Relaxed point defects in Zn2SnGeN4 (Pmn21)

Each is one defect in a periodic cell, named by the atoms that it adds and removes. Nearby atoms may have rearranged, and its site needn't be the most stable one. Unless it was free, the lattice is the bulk crystal's, which may come from another functional.

Sn in place of one N atom (Ge8N31Sn9Zn16, charge -1), loosely relaxed in r2SCAN:
64
Lattice="6.487 5.7021 -5.3347 6.487 -5.7021 -5.3347 -6.487 5.7021 -5.3347" pbc="T T T"
N 6.48 3.847 -14.107
N 4.747 6.705 -13.969
Zn 4.878 4.797 -13.349
Ge 3.251 7.617 -13.309
N 3.23 1.739 -11.467
N 3.221 7.584 -11.458
N 9.775 2.016 -11.449
N 1.519 4.677 -11.313
N 4.921 4.786 -11.327
N 6.392 2.201 -11.248
Sn 3.283 3.671 -10.827
Zn 1.588 6.651 -10.808
Zn 4.896 0.897 -10.665
Zn 11.3 0.93 -10.666
Zn 1.592 0.932 -10.625
Ge 6.441 3.952 -10.647
Zn 4.747 6.618 -10.616
Ge 0.012 9.541 -10.639
Zn 8.098 1.404 -10.48
N -0.077 3.803 -8.905
N 3.31 3.591 -8.772
N 6.464 3.91 -8.778
N 1.736 6.822 -8.805
N 6.41 -1.945 -8.698
N 3.213 -1.998 -8.571
N 1.694 0.991 -8.6
N 4.767 0.976 -8.643
Zn 1.677 4.761 -8.618
N -1.687 6.649 -8.617
N 4.706 6.659 -8.591
N 9.771 -2.098 -8.492
N 8.176 1.042 -8.524
Zn 8.088 -0.96 -8.1
Zn 1.595 -0.922 -7.971
Zn 4.829 -0.924 -8.004
Ge 3.24 1.875 -8.006
Sn -0.02 1.976 -7.964
Sn 6.429 2.003 -7.99
Zn -1.61 4.738 -7.959
Zn 4.779 4.741 -7.97
Ge -3.233 7.503 -7.987
Sn 0.027 7.64 -7.972
Ge 3.219 7.626 -7.985
Sn 1.469 5.029 -6.257
N 3.301 1.786 -6.131
N 4.984 -0.932 -5.998
N -4.996 4.743 -5.959
N 6.473 -3.727 -5.94
N 1.505 -0.918 -5.948
N -0.128 1.913 -5.888
N 6.467 2.072 -5.936
N -1.686 4.672 -5.924
N 5.028 4.722 -5.95
Ge 6.443 -1.936 -5.422
Zn 1.604 1.01 -5.358
Sn 3.259 -1.811 -5.322
Zn 4.924 0.935 -5.312
Sn -3.354 3.746 -5.289
Sn 3.364 3.687 -5.254
Ge -0.198 3.694 -5.242
N 3.231 -2.013 -3.264
N 1.725 0.952 -3.322
Zn 1.619 -0.946 -2.646
Sn -0.018 1.848 -2.65

Sn in place of one N atom (Ge8N31Sn9Zn16, charge +2, atomic moments summing to 0.8 μB), loosely relaxed in r2SCAN:
64
Lattice="6.487 5.7021 -5.3347 6.487 -5.7021 -5.3347 -6.487 5.7021 -5.3347" pbc="T T T"
N 6.462 3.866 -14.124
N 4.66 6.624 -14.14
Zn 4.827 4.776 -13.365
N 3.237 1.857 -11.475
N 9.695 1.861 -11.477
N 3.316 7.592 -11.475
N 6.466 2.068 -11.275
N 4.896 4.665 -11.32
N 1.541 4.788 -11.31
Zn 1.623 0.899 -10.823
Zn 11.305 0.903 -10.822
Sn 3.162 3.701 -10.652
Ge 6.464 3.834 -10.666
Zn 1.577 6.691 -10.672
Zn 4.847 1.031 -10.644
Zn 8.088 1.033 -10.646
Zn 4.367 6.324 -10.43
N -0.017 3.905 -8.9
N 1.782 0.92 -8.806
N 6.465 3.869 -8.808
N -1.737 6.699 -8.651
N 3.232 -2.029 -8.615
N 9.699 -2.031 -8.615
N 6.468 -1.699 -8.639
N 4.742 1.027 -8.62
N 8.189 1.03 -8.622
N 3.187 3.671 -8.586
N 1.694 6.701 -8.649
Sn -0.022 1.892 -8.514
N 4.715 6.681 -8.543
Zn 1.611 -0.928 -8.033
Zn 4.769 -0.872 -7.972
Zn 8.166 -0.867 -7.975
Ge 3.187 1.877 -8.037
Ge 9.743 1.881 -8.037
Sn 6.465 1.969 -8.001
Zn 4.836 4.721 -7.998
Zn -1.608 4.778 -8.012
Zn 1.571 4.78 -8.008
Ge -3.224 7.616 -7.987
Ge 3.183 7.617 -7.988
Sn -0.023 7.667 -8.007
N 3.13 1.888 -6.141
N 6.466 -3.608 -5.959
N 1.545 -1.036 -5.986
N 4.904 -0.918 -5.974
N -4.99 4.682 -5.994
N 4.945 4.685 -5.996
N -1.558 4.832 -5.959
N 1.518 4.832 -5.957
Sn -0.026 1.742 -5.91
N 6.465 2.05 -5.933
Ge 6.467 -1.776 -5.424
Sn 3.279 -1.998 -5.317
Zn 4.869 0.984 -5.339
Sn -3.248 3.807 -5.334
Sn 3.207 3.806 -5.334
Ge 6.464 3.831 -5.32
Ge -0.02 4.148 -5.159
Zn 2.071 0.626 -5.097
N 3.257 -2.027 -3.25
N 1.73 0.978 -3.208
Zn 1.605 -0.98 -2.66
Sn -0.021 2.009 -2.708

Sn in place of one N atom (Ge8N31Sn9Zn16, charge +4, atomic moments summing to 0.8 μB), loosely relaxed in r2SCAN:
64
Lattice="6.487 5.7021 -5.3347 6.487 -5.7021 -5.3347 -6.487 5.7021 -5.3347" pbc="T T T"
N 6.488 3.848 -14.12
N 4.784 6.669 -13.961
Zn 4.902 4.763 -13.314
Ge 3.277 7.574 -13.319
N 3.239 7.55 -11.461
N 3.219 1.841 -11.436
N 9.758 1.841 -11.436
N 4.953 4.697 -11.295
N 6.488 2.05 -11.232
N 1.408 4.678 -11.118
Zn 1.59 0.936 -10.671
Zn 11.387 0.935 -10.671
Sn 3.246 3.736 -10.657
Zn 4.812 6.596 -10.724
Zn 1.623 6.709 -10.688
Zn 4.876 1.01 -10.632
Zn 8.101 1.01 -10.633
Ge 6.488 3.833 -10.644
Ge 0.002 9.541 -10.648
Sn 0.003 4.557 -9.356
N 6.488 3.865 -8.772
N 4.652 6.569 -8.703
N 3.207 -2.063 -8.557
N 9.769 -2.063 -8.556
N 6.488 -1.967 -8.566
N 1.705 0.966 -8.626
N 4.768 1.031 -8.606
N 8.209 1.032 -8.606
N 3.178 3.654 -8.583
N -1.711 6.677 -8.6
N 1.713 6.677 -8.6
Zn 4.701 -0.857 -8.262
Zn 8.275 -0.856 -8.261
Zn 1.588 -0.939 -7.978
Ge 3.213 1.871 -7.984
Sn 6.488 1.978 -7.967
Zn 4.844 4.689 -7.98
Ge -3.261 7.574 -7.961
Ge 3.264 7.574 -7.962
Sn 0.001 7.69 -7.951
Sn 0.001 1.928 -7.944
Zn -1.989 4.925 -7.675
Zn 1.993 4.926 -7.674
Ge 6.488 -1.997 -6.578
N 6.488 -3.783 -6.192
N 3.251 1.847 -6.126
N 1.537 -1.006 -5.96
N -4.962 4.72 -5.959
N 4.964 4.719 -5.958
N 6.489 2.05 -5.906
N 5.083 -1.024 -5.782
N 0.002 2.024 -5.813
N -1.545 4.726 -5.772
N 1.548 4.726 -5.772
Zn 1.678 0.894 -5.389
Zn 4.868 1.007 -5.352
Sn 3.245 -1.967 -5.323
Sn -3.309 3.709 -5.281
Sn 3.312 3.708 -5.28
Ge 0.002 3.809 -5.264
N 1.837 0.867 -3.369
N 3.312 -2.048 -3.249
Sn 0.001 1.561 -2.916
Zn 1.646 -1.012 -2.646

Sn in place of one Zn atom (Ge8N32Sn9Zn15, charge +2), loosely relaxed in r2SCAN:
64
Lattice="6.487 5.7021 -5.3347 6.487 -5.7021 -5.3347 -6.487 5.7021 -5.3347" pbc="T T T"
N 6.494 3.845 -14.13
N 4.767 6.675 -13.971
Zn 4.863 4.756 -13.354
N 3.263 1.883 -11.458
N 9.728 1.863 -11.464
N 3.238 7.536 -11.472
N 6.482 2.054 -11.273
N 1.528 4.719 -11.302
N 4.983 4.733 -11.319
Sn 1.613 0.946 -10.695
Zn 4.927 0.934 -10.658
Zn 11.295 0.926 -10.664
Zn 8.099 0.957 -10.675
Sn 3.272 3.836 -10.651
Ge 6.495 3.831 -10.666
Zn 1.607 6.647 -10.67
Zn 4.869 6.637 -10.676
Ge -0.001 3.872 -10.647
N 6.482 -1.831 -8.793
N 0.006 3.843 -8.786
N 6.481 3.842 -8.796
N 3.241 -2.049 -8.6
N 9.73 -2.042 -8.605
N 1.706 0.988 -8.625
N 4.756 0.973 -8.634
N 8.204 0.967 -8.641
N 3.241 3.661 -8.594
N -1.721 6.678 -8.635
N 1.714 6.673 -8.639
N 4.746 6.667 -8.64
Zn 1.628 -0.984 -7.973
Zn 4.848 -0.939 -7.997
Zn 8.119 -0.94 -8.005
Ge 3.277 1.898 -7.974
Sn 6.49 1.935 -8.016
Ge 9.719 1.863 -8.008
Zn -1.639 4.762 -8.009
Zn 1.628 4.767 -7.995
Zn 4.87 4.758 -7.995
Sn 0.003 7.639 -8.003
Ge 3.228 7.567 -7.995
Sn -0.052 1.972 -7.949
N 3.235 1.858 -6.119
N 6.468 -3.655 -5.96
N 1.53 -0.966 -5.958
N 4.968 -0.981 -5.966
N -4.952 4.697 -5.97
N -1.525 4.732 -5.972
N 1.525 4.743 -5.968
N 4.969 4.726 -5.963
N 6.49 2.04 -5.947
N 0.004 2.056 -5.899
Sn 3.247 -1.945 -5.335
Zn 1.62 0.939 -5.322
Zn 4.872 0.942 -5.343
Sn -3.19 3.7 -5.325
Sn 3.232 3.771 -5.341
Ge 6.45 3.789 -5.318
Ge 0.011 3.858 -5.329
N 3.249 -2.054 -3.266
N 1.711 0.974 -3.249
Zn 1.634 -0.973 -2.732
Ge 3.254 1.886 -2.707
Sn -0.038 1.961 -2.747
